Crystal record: Mg3Sc2Fe (P4/mmm)

Mg3Sc2Fe was derived from Mg3Sc2Ru (P4/mmm; itself a constructed crystal) by replacing Ru by Fe.

How was it computed?
r2SCAN: meta-GGA DFT (our DFT code), gave the structure
HSE06: hybrid DFT (our DFT code), relaxed for itself
PBEsol: plane-wave DFT (our DFT code), relaxed for itself
MACE-MPA-0: machine-learned potential, relaxed for itself

Computing times, on virtual CPUs of a shared Intel Xeon server
Method | k-points | One run
r2SCAN (our DFT code) | 12×12×3 | 1.9 min on 1 CPU
PBEsol (our DFT code) | 12×12×3 | 84 s on 1 CPU
r2SCAN-L (VASP) | 12×12×3 | not given
LAK (VASP) | 12×12×3 | not given
HSE06 (our DFT code) | 10×10×3 | 2.1 min on 4 CPUs
MACE-MPA-0 | n/a | under 1 s on 1 CPU
PBEsol+DMFT (w2dynamics) | 12×12×4 | not given
One run is the wall time to compute the 6-atom cell from scratch, at fixed geometry with those k-points, plus any analysis of its bands, orbitals and charges, which differs between methods. DMFT's k-points and times are for primitive cells, which can have fewer atoms, and one run covers its bands and all the iterations of its loop.

The properties listed below are for a state with no moment on Fe. HSE06 tends to make a metal's bands too wide and its moments too large, so a GGA is often nearer to measurement. The density of states is a broadened average over interpolated bands, and can be 20% or more from the value at the Fermi level itself.

Where are the atoms?
The crystal is tetragonal (P4/mmm). Its primitive cell in fractional coordinates:
a, b, c = 3.158, 3.158, 12.185 Å; α, β, γ = 90°, 90°, 90°
Mg 0 0 0
Mg 0.5 0.5 0.1797
Mg 0.5 0.5 0.8203
Sc 0 0 0.3784
Sc 0 0 0.6216
Fe 0.5 0.5 0.5

What is known of its stability?
At 0 K, r2SCAN finds no imaginary vibration at the zone centre.

What does the calculation predict?
Property | r2SCAN | HSE06 | PBEsol | MACE-MPA-0
Formation energy (eV/atom) | −0.030 | 0.038 | −0.110 | −0.096
Volume per atom (Å³) | 20.26 | 20.40 | 19.87 | 20.70
Bulk modulus (GPa) | n/a | 56 | 56 | 53
Density of states at E_F (states/eV per atom) | 0.41 | 0.33 | 0.47 | n/a
Shear modulus (GPa) | n/a | 39 | n/a | 30
Debye temperature from elasticity (K) | n/a | 436 | n/a | 388
Highest phonon at Γ (cm⁻¹) | 294 | 299 | 289 | 239

It has no band gap in r2SCAN, and the states at the Fermi level are mainly Mg p, Sc d and Fe d. It has none in HSE06 either. Dynamical mean-field theory (PBEsol+DMFT in w2dynamics; U = 6.6 eV and J = 0.82 eV on Fe d) describes the paramagnet at 600 K. Such results depend on U and J. The paramagnet is a Fermi liquid. It has a mass enhancement of 1.2 and no large unscreened d moment.